Relaxed point defects in Cs2AsP2 (Fmmm)

Each is one defect in a periodic cell, named by the atoms that it adds and removes. Nearby atoms may have rearranged, and its site needn't be the most stable one. Unless it was free, the lattice is the bulk crystal's, which may come from another functional.

One Cs vacancy (As10Cs19P20, charge -1), relaxed in r2SCAN+rVV10:
49
Lattice="-9.5528 5.0643 7.4865 -9.5528 5.0643 -7.4865 -4.7764 -10.1285 7.4865" pbc="T T T"
Cs -7.106 2.551 -3.756
Cs -11.931 2.521 -3.735
P -12.42 -0.067 -1.118
P -11.452 4.923 -1.072
P -6.716 0.054 -1.019
Cs -14.364 2.922 -0.116
Cs -14.281 7.197 -0.112
Cs -14.252 -2.869 0.093
Cs -9.621 -2.2 0.089
Cs -9.557 2.136 0.052
P -16.292 0.159 1.017
P -12.42 0.175 1
P -6.717 -0.068 1.115
P -2.828 -0.047 1.116
P -17.156 4.927 1.054
P -11.495 5.17 1.052
As -9.529 -5.072 2.188
As -14.344 0.016 2.19
As -4.773 0.042 2.302
As -9.569 4.993 2.265
As -19.078 5.151 2.269
Cs -16.537 -2.519 3.744
Cs -11.978 2.505 3.733
Cs -7.176 2.534 3.749
Cs -16.734 2.558 3.744
Cs -7.329 -2.551 3.75
As -4.815 -5.001 5.18
As -19.059 -0.084 5.176
As -14.273 -5.077 5.252
As -9.6 -0.007 5.258
As -14.323 5.013 5.292
P -6.75 -5.187 6.383
P -21.006 0.073 6.366
P -17.127 0.131 6.384
P -7.646 0.156 6.423
P -12.362 -5.254 6.46
P -11.509 0.211 6.468
P -12.377 5.116 6.468
Cs -9.639 -2.861 7.365
Cs -14.234 -2.207 7.363
Cs -9.539 2.93 7.532
Cs -9.531 -7.246 7.554
Cs -14.34 2.173 7.565
P -21.004 -0.193 8.481
P -17.135 -0.174 8.5
P -12.388 -5.035 8.581
P -11.481 -0.058 8.582
Cs -16.706 -2.562 11.225
Cs -11.932 -2.535 11.213

One As vacancy (As9Cs20P20, charge +1, atomic moments summing to 0.8 μB), loosely relaxed in r2SCAN+rVV10:
49
Lattice="-9.5528 5.0643 7.4865 -9.5528 5.0643 -7.4865 -4.7764 -10.1285 7.4865" pbc="T T T"
Cs -11.927 2.521 -3.729
Cs -7.175 2.523 -3.713
P -10.609 5.076 -1.241
P -12.397 0.072 -1.049
P -6.695 0.059 -1.028
Cs -14.331 -2.891 -0.012
Cs -9.553 -2.198 0.02
Cs -14.351 2.871 0.012
Cs -14.347 7.232 0.029
Cs -9.55 1.932 0.135
P -11.344 4.989 0.781
P -11.52 -5.163 1.085
P -16.285 -0.074 1.071
P -12.412 -0.085 1.085
P -6.688 -0.034 1.11
P -2.801 -0.04 1.093
P -17.145 4.995 1.056
As -19.083 5.142 2.241
As -9.59 -5.004 2.283
As -14.351 0.047 2.267
As -4.74 0.048 2.282
Cs -7.145 -2.539 3.736
Cs -11.926 2.552 3.727
Cs -7.2 2.562 3.731
Cs -16.686 -2.519 3.78
Cs -11.979 -2.53 3.766
Cs -16.741 2.536 3.779
As -4.78 -5.109 5.246
As -9.546 -0.072 5.222
As -19.12 -0.089 5.267
As -14.318 5.037 5.258
P -13.225 -5.049 6.266
P -6.727 -4.999 6.425
P -21.062 0.085 6.442
P -11.478 0.072 6.42
P -7.607 0.071 6.41
P -12.376 5.104 6.443
P -17.185 0.068 6.458
Cs -9.551 2.895 7.443
Cs -9.531 -7.249 7.508
Cs -9.543 -2.878 7.499
Cs -14.327 2.2 7.514
Cs -14.328 -1.937 7.592
P -12.525 -5.138 8.299
P -17.204 -0.109 8.589
P -11.473 -0.058 8.556
As -14.335 -4.967 9.678
Cs -16.722 -2.537 11.247
Cs -11.918 -2.525 11.238

One As vacancy (As9Cs20P20, charge +3), relaxed in r2SCAN+rVV10:
49
Lattice="-9.5528 5.0643 7.4865 -9.5528 5.0643 -7.4865 -4.7764 -10.1285 7.4865" pbc="T T T"
Cs -11.934 2.5 -3.798
Cs -7.191 2.483 -3.751
P -10.577 5.071 -1.176
P -12.392 0.039 -1.069
P -6.703 0.018 -1.035
Cs -14.315 -2.889 -0.044
Cs -9.543 -2.218 0.018
Cs -14.374 2.898 -0.023
Cs -14.38 7.21 -0.01
Cs -9.552 1.826 0.24
P -11.344 5.068 0.786
P -16.287 0.003 1.044
P -11.52 -5.117 1.078
P -12.42 0.026 1.058
P -6.67 0.068 1.092
P -2.811 0.05 1.076
P -17.148 5.065 1.051
As -14.349 0.022 2.247
As -9.555 5.058 2.213
As -9.586 -5.096 2.287
As -4.744 0.033 2.289
As -19.082 5.033 2.259
Cs -16.694 -2.476 3.732
Cs -11.944 -2.495 3.685
Cs -7.167 -2.528 3.715
Cs -16.715 2.526 3.782
Cs -11.976 2.503 3.816
Cs -7.168 2.505 3.781
As -4.775 -5.034 5.207
As -19.116 -0.042 5.245
As -9.558 -0.027 5.226
As -14.318 5.101 5.247
P -13.259 -5.06 6.326
P -6.705 -5.047 6.408
P -21.044 -0.011 6.443
P -11.497 -0.047 6.429
P -7.621 -0.028 6.416
P -12.388 5.073 6.442
P -17.178 -0.02 6.451
Cs -9.569 2.888 7.45
Cs -9.504 -7.213 7.474
Cs -9.512 -2.897 7.471
Cs -14.339 2.215 7.514
Cs -14.325 -1.826 7.744
P -12.524 -5.076 8.297
P -17.212 -0.068 8.578
P -11.459 -0.018 8.555
Cs -16.719 -2.516 11.26
Cs -11.911 -2.509 11.302

One As vacancy (As9Cs20P20, charge -1), relaxed in r2SCAN+rVV10:
49
Lattice="-9.5528 5.0643 7.4865 -9.5528 5.0643 -7.4865 -4.7764 -10.1285 7.4865" pbc="T T T"
Cs -12.011 2.6 -3.654
Cs -7.074 2.628 -3.677
P -6.717 0.012 -1.074
P -11.774 5.06 -1.129
P -12.37 0 -1.035
Cs -9.554 2.41 -0.295
Cs -14.326 -2.893 0.002
Cs -9.545 -2.156 -0.003
Cs -14.359 7.235 0.041
Cs -14.349 2.884 0.089
P -11.592 5.075 0.972
P -11.482 -5.022 1.085
P -16.248 -0.073 1.123
P -12.356 -0.051 1.103
P -2.837 -0.059 1.086
P -6.747 -0.008 1.06
P -17.181 5.118 1.124
As -9.552 5.064 2.05
As -4.803 -0.022 2.242
As -9.522 -5.034 2.251
As -14.297 -0.063 2.298
As -19.137 5.146 2.291
Cs -16.72 2.531 3.735
Cs -11.891 2.57 3.692
Cs -7.202 2.575 3.713
Cs -16.802 -2.627 3.808
Cs -11.877 -2.605 3.835
Cs -7.161 -2.533 3.794
As -14.318 5.038 5.241
As -4.767 -5.091 5.279
As -19.118 0.013 5.251
As -9.559 0.004 5.272
P -12.107 -5.061 6.361
P -21.065 0.028 6.433
P -17.157 0.001 6.406
P -12.377 5.049 6.435
P -6.705 -5.061 6.47
P -11.505 0.018 6.451
P -7.625 0.018 6.47
Cs -14.327 -2.408 7.193
Cs -9.52 -7.237 7.525
Cs -14.335 2.153 7.484
Cs -9.554 2.891 7.481
Cs -9.529 -2.885 7.58
P -12.288 -5.076 8.46
P -17.139 -0.009 8.541
P -11.528 0.027 8.589
Cs -16.681 -2.58 11.199
Cs -11.984 -2.57 11.181

One As vacancy (As9Cs20P20, charge +2, atomic moments summing to 0.4 μB), loosely relaxed in r2SCAN+rVV10:
49
Lattice="-9.5528 5.0643 7.4865 -9.5528 5.0643 -7.4865 -4.7764 -10.1285 7.4865" pbc="T T T"
Cs -11.926 2.501 -3.779
Cs -7.187 2.485 -3.757
P -10.575 5.07 -1.23
P -12.385 0.044 -1.065
P -6.696 0.023 -1.031
Cs -14.319 -2.877 -0.03
Cs -9.539 -2.215 0.012
Cs -14.388 2.863 0.001
Cs -14.401 7.254 0.014
Cs -9.548 1.794 0.172
P -11.324 5.064 0.743
P -11.525 -5.112 1.083
P -16.276 -0.008 1.06
P -12.405 0.005 1.074
P -2.804 0.042 1.083
P -6.673 0.076 1.108
P -17.16 5.083 1.068
As -9.558 5.059 2.21
As -9.597 -5.075 2.29
As -14.344 0.017 2.258
As -4.733 0.016 2.289
As -19.09 5.034 2.27
Cs -16.695 -2.482 3.727
Cs -11.946 -2.492 3.701
Cs -7.168 -2.53 3.724
Cs -16.714 2.528 3.791
Cs -11.973 2.502 3.8
Cs -7.17 2.507 3.793
As -4.769 -5.037 5.223
As -9.562 -0.018 5.232
As -19.119 -0.061 5.255
As -14.317 5.115 5.254
P -13.261 -5.061 6.28
P -6.71 -5.051 6.413
P -11.495 -0.058 6.435
P -21.062 0.022 6.434
P -7.622 -0.028 6.422
P -12.374 5.045 6.434
P -17.185 -0.022 6.454
Cs -9.481 -7.255 7.497
Cs -9.495 -2.868 7.491
Cs -14.344 2.216 7.506
Cs -9.564 2.878 7.464
Cs -14.331 -1.796 7.67
P -12.543 -5.07 8.263
P -17.212 -0.082 8.594
P -11.475 0.008 8.572
Cs -16.716 -2.514 11.275
Cs -11.917 -2.51 11.285

One P vacancy (As10Cs20P19, charge +1, atomic moments summing to 0.8 μB), relaxed in r2SCAN+rVV10:
49
Lattice="-9.5528 5.0643 7.4865 -9.5528 5.0643 -7.4865 -4.7764 -10.1285 7.4865" pbc="T T T"
Cs -7.164 2.482 -3.767
Cs -11.905 2.541 -3.713
P -12.416 0.004 -1.078
P -11.24 5.072 -1.078
P -6.707 0.049 -1.041
Cs -14.348 -2.88 -0.018
Cs -9.57 -2.205 -0.01
Cs -14.338 2.884 -0.011
Cs -14.346 7.24 -0.011
Cs -9.616 1.93 0.086
P -11.449 5.088 1.048
P -11.543 -5.077 1.059
P -16.298 -0.012 1.062
P -12.426 -0.033 1.062
P -6.705 0.013 1.097
P -2.816 -0.014 1.091
P -17.165 5.067 1.065
As -19.109 5.058 2.249
As -9.61 -5.071 2.257
As -14.36 0.021 2.252
As -4.759 0.023 2.275
Cs -11.955 -2.497 3.716
Cs -7.178 -2.531 3.726
Cs -11.936 2.545 3.742
Cs -16.672 -2.534 3.775
Cs -16.721 2.539 3.771
Cs -7.186 2.514 3.755
As -4.805 -5.066 5.227
As -19.141 -0.017 5.23
As -9.569 -0.012 5.232
As -14.323 5.069 5.254
As -13.795 -5.086 5.842
P -6.749 -5.041 6.412
P -21.087 -0.001 6.408
P -17.205 0.002 6.424
P -11.506 -0.024 6.427
P -7.625 -0.004 6.415
P -12.38 5.078 6.438
Cs -9.522 -7.255 7.513
Cs -9.529 -2.866 7.498
Cs -14.344 2.21 7.506
Cs -9.571 2.874 7.473
Cs -14.405 -1.931 7.569
P -12.654 -5.03 7.82
P -17.221 -0.003 8.564
P -11.506 -0.002 8.566
As -14.166 -5.1 9.526
Cs -16.709 -2.544 11.224
Cs -11.964 -2.527 11.223

One P vacancy (As10Cs20P19, charge +3), loosely relaxed in r2SCAN+rVV10:
49
Lattice="-9.5528 5.0643 7.4865 -9.5528 5.0643 -7.4865 -4.7764 -10.1285 7.4865" pbc="T T T"
Cs -11.942 2.5 -3.804
Cs -7.181 2.459 -3.787
P -12.409 0.039 -1.084
P -6.717 0.031 -1.057
P -11.123 5.068 -1.047
Cs -14.333 -2.888 -0.039
Cs -9.564 -2.198 -0.01
Cs -14.387 2.901 -0.041
Cs -14.391 7.214 -0.022
Cs -9.586 1.836 0.191
P -16.302 0.011 1.034
P -12.436 0.034 1.043
P -17.175 5.038 1.039
P -11.439 5.059 1.006
P -11.541 -5.094 1.061
P -6.693 0.048 1.07
P -2.823 0.03 1.069
As -14.365 0.04 2.235
As -19.11 5.036 2.248
As -9.605 -5.102 2.265
As -4.765 0.038 2.265
Cs -16.692 -2.489 3.723
Cs -11.942 -2.463 3.655
Cs -7.182 -2.522 3.707
Cs -7.189 2.506 3.745
Cs -16.733 2.527 3.772
Cs -11.972 2.507 3.809
As -4.795 -5.033 5.202
As -19.141 -0.037 5.23
As -9.574 -0.032 5.217
As -14.326 5.092 5.236
As -13.72 -5.057 5.978
P -6.727 -5.044 6.4
P -21.072 -0.035 6.426
P -17.202 -0.04 6.431
P -11.518 -0.02 6.417
P -7.641 0.002 6.407
P -12.397 5.092 6.433
Cs -9.537 -2.902 7.443
Cs -9.528 -7.22 7.467
Cs -14.356 2.198 7.499
Cs -9.586 2.891 7.453
Cs -14.373 -1.834 7.699
P -12.622 -5.061 7.956
P -11.484 -0.055 8.54
P -17.229 -0.032 8.559
As -14.231 -5.072 9.587
Cs -16.718 -2.508 11.254
Cs -11.942 -2.515 11.272

One P vacancy (As10Cs20P19, charge -1), relaxed in r2SCAN+rVV10:
49
Lattice="-9.5528 5.0643 7.4865 -9.5528 5.0643 -7.4865 -4.7764 -10.1285 7.4865" pbc="T T T"
Cs -12.001 2.56 -3.758
Cs -7.294 2.626 -3.754
As -9.709 5.066 -2.567
P -11.492 5.077 -1.175
P -6.747 0.03 -1.103
P -12.387 0.021 -1.045
Cs -9.39 2.38 -0.137
Cs -9.559 -2.173 0.035
Cs -14.307 2.911 0.003
Cs -14.303 7.223 0.035
Cs -14.352 -2.885 0.054
P -6.747 -0.022 1.037
P -2.863 -0.003 1.019
P -11.347 5.063 0.955
P -11.484 -5.07 1.092
P -16.278 0.01 1.095
P -12.377 0.014 1.09
P -17.174 5.051 1.098
As -4.801 -0.028 2.211
As -9.542 -5.064 2.291
As -14.327 0.043 2.271
As -19.133 5.084 2.256
Cs -16.778 -2.554 3.73
Cs -12.067 -2.611 3.749
Cs -11.884 2.574 3.707
Cs -7.154 -2.533 3.757
Cs -16.737 2.523 3.766
Cs -7.151 2.527 3.762
As -9.546 -0.057 5.24
As -14.363 5.113 5.187
As -4.785 -5.083 5.267
As -19.082 -0.005 5.282
P -6.734 -5.05 6.442
P -21.037 0.009 6.443
P -11.493 -0.021 6.414
P -7.618 -0.011 6.448
P -12.422 5.069 6.372
P -17.139 -0.01 6.47
Cs -14.158 -2.382 7.367
Cs -14.338 2.172 7.437
Cs -9.589 -7.22 7.547
Cs -9.568 2.888 7.484
Cs -9.586 -2.914 7.586
P -17.135 -0.024 8.607
P -11.52 0.017 8.552
P -12.195 -5.066 8.821
As -14.225 -5.077 9.765
Cs -16.672 -2.585 11.207
Cs -11.949 -2.534 11.254

One P vacancy (As10Cs20P19, charge +2, atomic moments summing to 0.4 μB), relaxed in r2SCAN+rVV10:
49
Lattice="-9.5528 5.0643 7.4865 -9.5528 5.0643 -7.4865 -4.7764 -10.1285 7.4865" pbc="T T T"
Cs -11.958 2.498 -3.799
Cs -7.168 2.454 -3.794
P -12.406 0.047 -1.081
P -6.704 0.043 -1.05
P -11.149 5.069 -1.063
Cs -14.332 -2.879 -0.025
Cs -9.544 -2.225 -0.009
Cs -14.405 2.887 -0.019
Cs -14.41 7.239 -0.007
Cs -9.573 1.84 0.109
P -16.291 -0.003 1.047
P -11.427 5.065 0.99
P -11.538 -5.07 1.061
P -12.427 0.031 1.054
P -6.697 0.038 1.089
P -2.814 0.01 1.08
P -17.173 5.048 1.057
As -14.361 0.033 2.247
As -19.108 5.06 2.249
As -9.61 -5.093 2.265
As -4.755 0.017 2.267
Cs -16.713 -2.489 3.707
Cs -11.933 -2.463 3.667
Cs -7.184 -2.524 3.713
Cs -16.729 2.537 3.776
Cs -11.988 2.499 3.814
Cs -7.185 2.493 3.767
As -4.796 -5.039 5.222
As -19.139 -0.032 5.236
As -9.577 -0.033 5.225
As -14.321 5.088 5.242
As -13.75 -5.06 5.904
P -6.74 -5.049 6.404
P -17.201 -0.058 6.429
P -21.084 -0.01 6.414
P -11.508 -0.026 6.427
P -7.637 0.014 6.409
P -12.381 5.071 6.429
Cs -9.511 -7.259 7.5
Cs -9.518 -2.868 7.489
Cs -14.358 2.228 7.495
Cs -9.586 2.874 7.468
Cs -14.362 -1.84 7.608
P -12.64 -5.06 7.901
P -17.223 -0.048 8.566
P -11.5 -0.038 8.565
As -14.227 -5.072 9.557
Cs -16.737 -2.501 11.284
Cs -11.935 -2.505 11.269

One interstitial Cs atom (As10Cs21P20, charge +1), loosely relaxed in r2SCAN+rVV10:
51
Lattice="-9.5528 5.0643 7.4865 -9.5528 5.0643 -7.4865 -4.7764 -10.1285 7.4865" pbc="T T T"
Cs -6.718 2.603 -3.902
Cs -12.316 2.591 -3.848
Cs -9.488 1.205 -2.159
As -9.583 4.833 -2.169
P -6.634 -0.222 -1.039
P -12.406 0.025 -0.925
P -11.48 4.666 -0.912
Cs -14.256 7.23 -0.06
Cs -14.311 -2.959 0.025
Cs -9.5 -2.199 0.078
Cs -14.331 2.826 0.135
P -17.149 4.957 0.972
P -11.395 -5.149 1.052
P -16.287 -0.169 1.14
P -6.713 0.102 1.068
P -2.833 0.144 1.111
Cs -9.649 2.095 1.084
P -12.416 -0.203 1.199
P -11.477 5.221 1.156
As -19.088 5.139 2.137
As -9.445 -4.963 2.226
As -4.79 0.003 2.266
As -14.368 -0.058 2.359
Cs -16.69 2.506 3.695
Cs -11.966 -2.69 3.821
Cs -16.673 -2.635 3.842
Cs -7.123 -2.54 3.757
Cs -6.991 2.636 3.847
Cs -12.148 2.571 3.88
As -9.532 -0.033 5.13
As -19.018 -0.014 5.228
As -4.767 -5.147 5.338
As -14.267 5.118 5.277
P -11.464 0.091 6.333
P -7.597 0.1 6.334
P -20.956 0.126 6.416
P -17.082 0.102 6.41
P -12.451 -5.528 6.54
P -6.71 -4.99 6.507
P -12.348 4.96 6.484
Cs -14.294 -2.225 7.324
Cs -9.561 -2.931 7.42
Cs -9.53 -7.23 7.518
Cs -14.292 2.145 7.535
Cs -9.509 2.913 7.451
P -17.068 -0.125 8.532
P -11.475 -0.1 8.459
P -12.403 -4.955 8.604
As -14.317 -4.869 9.851
Cs -11.898 -2.493 11.235
Cs -16.683 -2.478 11.306

One interstitial As atom (As11Cs20P20, charge +1), loosely relaxed in r2SCAN+rVV10:
51
Lattice="-9.5528 5.0643 7.4865 -9.5528 5.0643 -7.4865 -4.7764 -10.1285 7.4865" pbc="T T T"
Cs -7.274 2.515 -3.774
Cs -12.117 2.58 -3.759
As -9.586 5.026 -2.314
P -12.33 -0.153 -1.088
P -6.613 -0.053 -1.144
P -11.517 5.171 -1.118
Cs -9.585 2.159 -0.204
Cs -14.353 2.846 -0.074
Cs -14.361 7.144 -0.071
Cs -14.199 -2.954 0.063
Cs -9.499 -2.205 0.129
P -2.716 -0.083 0.847
P -11.522 -5.054 1.045
P -12.337 0.095 1.027
P -6.615 0.4 0.964
P -11.494 4.881 0.996
P -16.213 0.035 1.076
P -17.215 5.065 1.151
As -4.529 0.786 1.968
As -9.619 -5.36 2.23
As -14.253 -0.066 2.24
As -9.548 5.006 2.173
As -19.168 5.049 2.332
As -5.942 -1.001 2.676
Cs -11.933 -2.55 3.716
Cs -11.826 2.412 3.684
Cs -16.715 2.466 3.728
Cs -16.535 -2.365 3.84
Cs -7.216 2.489 3.811
Cs -7.828 -3.142 4.278
As -14.24 5.016 5.117
As -4.732 -5.105 5.242
As -9.576 -0.05 5.306
As -19.093 0.092 5.276
P -12.336 5.08 6.229
P -12.422 -4.941 6.354
P -21.05 -0.145 6.405
P -6.61 -5.438 6.477
P -7.652 -0.159 6.509
P -17.174 -0.102 6.483
P -11.519 -0.08 6.489
Cs -9.596 -6.971 6.99
Cs -14.358 2.064 7.43
Cs -14.337 -2.211 7.533
Cs -9.498 2.801 7.475
Cs -9.636 -2.892 7.735
P -12.394 -5.258 8.468
P -17.207 0.044 8.609
P -11.549 0.084 8.619
Cs -16.547 -2.559 11.055
Cs -11.974 -2.626 11.22

One interstitial As atom (As11Cs20P20, charge -1), loosely relaxed in r2SCAN+rVV10:
51
Lattice="-9.5528 5.0643 7.4865 -9.5528 5.0643 -7.4865 -4.7764 -10.1285 7.4865" pbc="T T T"
Cs -11.945 2.49 -3.675
Cs -7.173 2.547 -3.713
P -12.359 -0.149 -1.014
P -6.683 0.111 -1.021
P -2.797 0.161 -0.991
P -11.512 4.983 -1.05
Cs -9.508 -2.208 -0.172
Cs -9.507 2.175 -0.09
Cs -14.403 2.946 -0.005
Cs -14.371 7.173 -0.014
Cs -14.297 -2.87 0.055
P -6.686 -0.07 1.102
P -2.799 -0.076 1.133
P -16.281 0.131 1.103
P -12.434 0.404 1.089
P -11.507 5.205 1.071
P -17.171 5.047 1.212
As -9.573 -5.025 2.188
As -14.346 -0.095 2.306
As -10.632 -0.059 2.319
As -4.753 0.03 2.296
As -9.588 5.042 2.269
As -19.133 5.048 2.379
Cs -12.041 -2.7 3.748
Cs -16.712 -2.552 3.747
Cs -7.341 -2.481 3.715
Cs -7.398 2.414 3.691
Cs -16.688 2.503 3.785
Cs -12.013 2.684 3.826
As -14.361 -4.948 5.245
As -19.138 -0.213 5.168
As -4.766 -4.955 5.292
As -9.567 -0.011 5.313
As -14.292 5.112 5.306
P -12.423 -5.138 6.442
P -21.067 0.028 6.365
P -17.203 0.011 6.37
P -6.716 -5.121 6.464
P -11.514 -0.013 6.482
P -7.649 -0.022 6.562
Cs -14.34 -2.134 7.462
Cs -14.326 2.191 7.502
Cs -9.551 -7.204 7.613
Cs -9.564 -2.877 7.552
Cs -9.581 2.842 7.557
P -17.189 -0.156 8.5
P -21.056 -0.149 8.493
P -12.432 -4.927 8.567
P -11.509 -0.005 8.625
Cs -16.705 -2.475 11.267
Cs -11.958 -2.54 11.251

One interstitial As atom (As11Cs20P20, charge -3), loosely relaxed in r2SCAN+rVV10:
51
Lattice="-9.5528 5.0643 7.4865 -9.5528 5.0643 -7.4865 -4.7764 -10.1285 7.4865" pbc="T T T"
Cs -7.147 2.363 -3.663
Cs -11.968 2.562 -3.689
P -11.385 5.168 -1.096
P -12.381 0.163 -0.962
P -7.062 -0.004 -0.901
Cs -14.282 -2.886 0.112
Cs -9.607 -2.21 0.064
Cs -9.573 2.22 0.093
Cs -14.318 2.989 0.196
Cs -14.346 7.114 0.161
P -11.455 5.073 1.032
P -11.506 -5.01 1.133
P -17.245 5.041 1.1
P -16.258 -0.125 1.17
P -12.371 -0.102 1.16
P -6.972 -0.019 1.197
P -2.588 -0.037 1.225
As -4.782 -0.022 2.24
As -9.559 -5.172 2.306
As -14.311 0.078 2.344
As -19.185 4.891 2.288
As -14.219 5.045 3.214
Cs -16.772 -2.592 3.768
Cs -11.922 -2.558 3.782
Cs -7.12 -2.517 3.77
Cs -7.165 2.454 3.789
Cs -11.877 2.612 3.844
Cs -16.652 2.608 3.866
As -14.215 -5.114 5.218
As -19.118 0.049 5.302
As -9.634 -0.005 5.273
As -4.773 -5.142 5.351
As -14.296 5.054 5.582
P -12.303 -5.011 6.459
P -6.709 -4.917 6.539
P -21.057 -0.192 6.494
P -17.178 -0.164 6.488
P -11.571 -0.161 6.47
P -7.707 -0.198 6.466
P -12.038 5.047 6.611
Cs -14.317 -2.172 7.486
Cs -9.545 -7.372 7.639
Cs -9.583 -2.96 7.552
Cs -14.349 2.272 7.624
Cs -9.541 2.805 7.61
P -12.349 -5.119 8.605
P -11.576 0.041 8.606
P -17.174 0.086 8.607
As -14.314 -4.953 9.749
Cs -11.977 -2.557 11.34
Cs -16.73 -2.571 11.365

One interstitial As atom (As11Cs20P20, charge -2, atomic moments summing to 0.4 μB), loosely relaxed in r2SCAN+rVV10:
51
Lattice="-9.5528 5.0643 7.4865 -9.5528 5.0643 -7.4865 -4.7764 -10.1285 7.4865" pbc="T T T"
Cs -7.16 2.545 -3.708
Cs -11.953 2.472 -3.645
P -12.361 -0.24 -0.998
P -6.685 0.162 -1.005
P -2.802 0.175 -0.993
P -11.516 5.001 -1.046
Cs -9.509 -2.214 -0.176
Cs -9.545 2.191 -0.103
Cs -14.416 2.984 0.003
Cs -14.371 7.164 -0.024
Cs -14.291 -2.883 0.07
P -6.677 -0.113 1.11
P -2.807 -0.133 1.123
P -16.277 0.257 1.106
P -12.434 0.505 1.078
P -11.517 5.241 1.073
P -17.175 5.084 1.21
As -9.566 -5.023 2.184
As -14.334 -0.16 2.326
As -10.626 -0.057 2.318
As -4.746 0.047 2.31
As -9.59 5.044 2.253
As -19.136 5.054 2.376
Cs -12.039 -2.709 3.738
Cs -16.691 -2.51 3.685
Cs -7.418 2.396 3.669
Cs -7.306 -2.527 3.76
Cs -16.673 2.488 3.771
Cs -12.056 2.669 3.797
As -19.144 -0.235 5.171
As -14.356 -4.935 5.258
As -4.774 -4.836 5.299
As -9.581 -0.015 5.307
As -14.3 5.074 5.31
P -12.413 -5.152 6.448
P -21.071 0.031 6.368
P -17.204 0.027 6.366
P -6.718 -5.302 6.486
P -11.537 -0.014 6.461
P -7.651 0 6.558
Cs -9.531 -2.875 7.539
Cs -14.326 -2.132 7.46
Cs -14.336 2.176 7.504
Cs -9.591 2.839 7.534
Cs -9.515 -7.19 7.619
P -21.051 -0.2 8.493
P -17.186 -0.198 8.492
P -12.418 -4.914 8.571
P -11.508 0.001 8.605
Cs -16.668 -2.451 11.294
Cs -12.002 -2.501 11.278

One interstitial P atom (As10Cs20P21, charge +1), loosely relaxed in r2SCAN+rVV10:
51
Lattice="-9.5528 5.0643 7.4865 -9.5528 5.0643 -7.4865 -4.7764 -10.1285 7.4865" pbc="T T T"
Cs -7.189 2.593 -3.762
Cs -11.939 2.501 -3.667
As -9.695 5.046 -2.172
P -6.413 -0.727 -1.252
P -12.457 0.07 -1.046
P -11.628 5.246 -0.983
P -7.52 0.989 -0.655
Cs -14.298 -2.921 -0.069
Cs -9.64 -2.134 -0.105
Cs -14.366 2.888 0.065
Cs -14.408 7.278 0.065
Cs -10.164 2.431 0.267
P -6.741 -0.31 0.885
P -16.309 -0.2 1.044
P -11.533 -4.905 1.06
P -12.463 -0.181 1.074
P -2.779 -0.049 1.065
P -17.142 4.913 1.087
P -11.62 5.349 1.164
As -4.796 0.064 2.1
As -9.599 -5.036 2.251
As -14.392 -0.013 2.256
As -19.063 5.083 2.287
Cs -16.854 2.308 3.567
Cs -11.902 2.426 3.731
Cs -7.207 2.533 3.727
Cs -12.003 -2.552 3.801
Cs -16.773 -2.523 3.793
Cs -7.189 -2.547 3.784
As -4.826 -5.097 5.239
As -19.151 0.034 5.241
As -14.021 5.025 5.197
As -9.522 -0.073 5.26
P -6.764 -4.956 6.424
P -21.088 -0.101 6.422
P -17.21 -0.086 6.429
P -7.582 0.025 6.446
P -12.537 -5.115 6.497
P -11.446 0.096 6.456
P -12.19 4.949 6.498
Cs -9.559 -7.128 7.427
Cs -9.611 -2.932 7.488
Cs -14.341 -2.121 7.487
Cs -9.432 2.829 7.551
Cs -14.215 1.842 7.653
P -17.221 0.183 8.542
P -12.523 -5.087 8.625
P -11.442 -0.101 8.585
As -14.444 -4.885 9.839
Cs -16.762 -2.369 11.222
Cs -11.958 -2.523 11.259

One interstitial P atom (As10Cs20P21, charge -1), loosely relaxed in r2SCAN+rVV10:
51
Lattice="-9.5528 5.0643 7.4865 -9.5528 5.0643 -7.4865 -4.7764 -10.1285 7.4865" pbc="T T T"
Cs -11.95 2.488 -3.666
Cs -7.16 2.546 -3.709
P -11.505 4.994 -1.056
P -12.366 -0.156 -1.02
P -6.675 0.106 -1.028
P -2.805 0.146 -0.99
Cs -9.516 -2.201 -0.153
Cs -9.508 2.177 -0.078
Cs -14.305 -2.868 0.048
Cs -14.403 2.946 -0.01
Cs -14.368 7.176 0.004
P -11.502 -5.208 1.021
P -6.687 -0.082 1.096
P -2.807 -0.087 1.134
P -16.29 0.14 1.097
P -12.431 0.409 1.089
P -11.501 5.191 1.067
P -17.171 5.036 1.208
As -9.572 -5.018 2.206
P -10.731 -0.054 2.192
As -14.361 -0.102 2.302
As -4.76 0.036 2.298
As -9.578 5.045 2.261
As -19.129 5.067 2.379
Cs -16.719 -2.551 3.747
Cs -12.009 -2.625 3.747
Cs -7.336 -2.478 3.723
Cs -7.39 2.413 3.694
Cs -16.688 2.487 3.784
Cs -11.973 2.639 3.816
As -14.349 -4.95 5.242
As -19.138 -0.214 5.184
As -4.77 -4.952 5.288
As -9.565 -0.016 5.323
As -14.288 5.078 5.29
P -12.412 -5.12 6.441
P -21.068 0.024 6.378
P -17.201 0.01 6.38
P -6.728 -5.12 6.456
P -11.509 0.016 6.498
P -7.647 0.008 6.559
Cs -14.333 -2.138 7.473
Cs -14.322 2.176 7.509
Cs -9.549 -7.212 7.595
Cs -9.562 -2.872 7.553
Cs -9.575 2.852 7.569
P -17.192 -0.152 8.511
P -12.415 -4.933 8.569
P -11.509 -0.022 8.639
Cs -16.704 -2.485 11.267
Cs -11.954 -2.547 11.256
